Relaxed structures: P4/mmm MnPt(110) on C2/c Bi2Se3O10(100)

4 cells of MnPt(110) on 1 of Bi2Se3O10(100), with [001] along [010]; the film is strained by +1.6% and +0.5% in the plane and −1.1% along its normal. The learned potential PET-MAD placed the film on the substrate, for up to three pairs of terminations. DFT then relaxed up to 6 Å on each side of the interface, with the rest of the substrate held and the rest of the film rigid, and the same atoms of each slab alone.

The interface (12 Bi, 24 Mn, 60 O, 24 Pt and 18 Se atoms), relaxed in r2SCAN+rVV10:
138
Lattice="7.4169 0 0 0 8.0286 0 0 0 48" pbc="T T F"
O 2.731 4.581 7.206
O 4.825 6.294 7.729
Se 4.048 4.921 8.063
O 5.055 3.587 8.277
O 6.053 1.399 9.495
Se 0.421 3.93 9.618
O 3.583 4.991 9.742
Se 6.616 7.856 9.659
O 0.79 5.569 9.874
Bi 4.644 2.897 10.458
O 1.562 3.025 10.499
Bi 2.533 6.809 10.561
O 5.446 7.113 10.671
O 6.557 3.883 10.833
O 0.48 0.028 10.864
O 2.877 0.779 12.127
O 4.517 4.747 12.306
O 5.398 1.629 12.375
Bi 0.954 1.98 12.446
O 2.052 5.735 12.35
Bi 6.289 6.097 12.512
O 2.705 3.248 13.126
Se 4.204 0.907 13.315
O 4.59 7.267 13.315
Se 3.153 4.854 13.364
O 0.087 3.872 13.784
O 7.329 7.886 13.784
O 1.726 1.313 14.897
O 5.691 5.327 14.897
Se 6.581 3.958 15.156
Se 0.836 7.972 15.156
O 5.691 2.588 15.415
O 1.726 6.603 15.415
O 7.329 0.029 16.529
O 0.087 4.043 16.529
Se 3.155 2.959 16.945
Se 4.262 6.973 16.945
O 4.645 0.603 17.001
O 2.772 4.617 17.001
Bi 6.337 1.843 17.81
Bi 1.079 5.857 17.81
O 1.956 2.198 17.905
O 5.461 6.212 17.905
O 4.435 3.033 18.159
O 2.982 7.047 18.159
O 6.691 3.907 19.42
O 0.726 7.921 19.42
O 5.665 0.728 19.674
O 1.752 4.742 19.674
Bi 2.629 1.083 19.77
Bi 4.788 5.097 19.77
O 0.937 2.323 20.578
Se 0.554 3.981 20.635
O 6.48 6.337 20.578
Se 6.863 7.996 20.635
O 3.621 2.897 21.051
O 3.796 6.911 21.051
O 1.982 0.337 22.165
O 5.434 4.352 22.165
Se 4.545 2.982 22.424
Se 2.872 6.997 22.424
O 5.434 1.613 22.682
O 1.982 5.627 22.682
O 3.621 3.068 23.796
O 3.796 7.082 23.796
O 0.948 3.682 24.23
Se 0.504 2.028 24.324
O 6.472 7.681 24.304
Se 6.817 6 24.358
Bi 2.594 4.838 25.023
Bi 4.788 0.856 25.054
O 5.684 5.286 25.337
O 1.661 1.319 25.361
O 6.577 2.23 25.397
O 0.787 6.174 25.506
O 3.117 7.384 26.465
O 4.162 2.991 26.919
O 1.698 3.836 26.911
O 5.554 7.758 26.887
Bi 1.071 7.934 27.061
Bi 6.19 4 27.495
Se 4.193 7.191 27.832
O 4.457 5.534 27.852
Se 2.9 3.415 28.042
O 7.054 1.919 28.085
O 2.429 1.835 28.607
O 2.079 6.839 28.816
Se 6.361 0.835 29.286
O 7.082 5.263 29.38
O 5.022 3.32 29.543
Mn 2.264 2.129 30.602
Mn 6.09 6.242 30.618
Mn 2.254 6.447 30.557
Mn 5.943 2.512 30.885
Pt 4.257 0.218 31.031
Pt 0.491 4.229 30.976
Pt 4.176 4.499 31.028
Pt 0.412 0.264 31.1
Mn 2.307 4.328 32.817
Mn 2.347 0.327 32.865
Mn 6.004 0.309 32.931
Pt 0.488 2.342 32.899
Pt 4.137 2.335 32.879
Mn 6.04 4.376 32.897
Pt 0.507 6.336 32.923
Pt 4.122 6.338 32.921
Mn 6.024 2.331 34.838
Mn 6.016 6.345 34.849
Pt 0.466 0.324 34.876
Pt 4.156 0.329 34.888
Mn 2.307 2.335 34.855
Pt 0.46 4.339 34.879
Pt 4.16 4.329 34.867
Mn 2.319 6.34 34.865
Mn 2.312 0.323 36.849
Mn 6.02 0.323 36.849
Pt 0.458 2.33 36.849
Pt 4.166 2.33 36.849
Mn 2.312 4.337 36.849
Mn 6.02 4.337 36.849
Pt 0.458 6.344 36.849
Pt 4.166 6.344 36.849
Pt 0.458 0.323 38.824
Pt 4.166 0.323 38.824
Mn 2.312 2.33 38.824
Mn 6.02 2.33 38.824
Pt 0.458 4.337 38.824
Pt 4.166 4.337 38.824
Mn 2.312 6.344 38.824
Mn 6.02 6.344 38.824
Mn 2.312 0.323 40.799
Mn 6.02 0.323 40.799
Pt 0.458 2.33 40.799
Pt 4.166 2.33 40.799
Mn 2.312 4.337 40.799
Mn 6.02 4.337 40.799
Pt 0.458 6.344 40.799
Pt 4.166 6.344 40.799

The strained slab of P4/mmm MnPt(110) alone (24 Mn and 24 Pt atoms), relaxed in r2SCAN+rVV10:
48
Lattice="7.4169 0 0 0 8.0286 0 0 0 23.04" pbc="T T F"
Mn 2.522 3.081 6.502
Mn 6.231 3.081 6.502
Mn 2.522 7.096 6.502
Mn 6.231 7.096 6.502
Pt 0.664 1.076 6.665
Pt 4.373 1.076 6.665
Pt 0.664 5.09 6.665
Pt 4.373 5.09 6.665
Mn 2.52 1.077 8.529
Mn 6.229 1.077 8.529
Mn 2.52 5.091 8.529
Mn 6.229 5.091 8.529
Pt 0.666 3.083 8.557
Pt 4.374 3.083 8.557
Pt 0.666 7.098 8.557
Pt 4.374 7.098 8.557
Pt 0.666 1.076 10.525
Pt 4.375 1.076 10.525
Mn 2.52 3.083 10.52
Mn 6.229 3.083 10.52
Pt 0.666 5.09 10.525
Pt 4.375 5.09 10.525
Mn 2.52 7.097 10.52
Mn 6.229 7.097 10.52
Mn 2.521 1.076 12.508
Mn 6.229 1.076 12.508
Pt 0.666 3.083 12.508
Pt 4.375 3.083 12.508
Mn 2.521 5.09 12.508
Mn 6.229 5.09 12.508
Pt 0.666 7.098 12.508
Pt 4.375 7.098 12.508
Pt 0.666 1.076 14.482
Pt 4.375 1.076 14.482
Mn 2.521 3.083 14.482
Mn 6.229 3.083 14.482
Pt 0.666 5.09 14.482
Pt 4.375 5.09 14.482
Mn 2.521 7.098 14.482
Mn 6.229 7.098 14.482
Mn 2.521 1.076 16.457
Mn 6.229 1.076 16.457
Pt 0.666 3.083 16.457
Pt 4.375 3.083 16.457
Mn 2.521 5.09 16.457
Mn 6.229 5.09 16.457
Pt 0.666 7.098 16.457
Pt 4.375 7.098 16.457
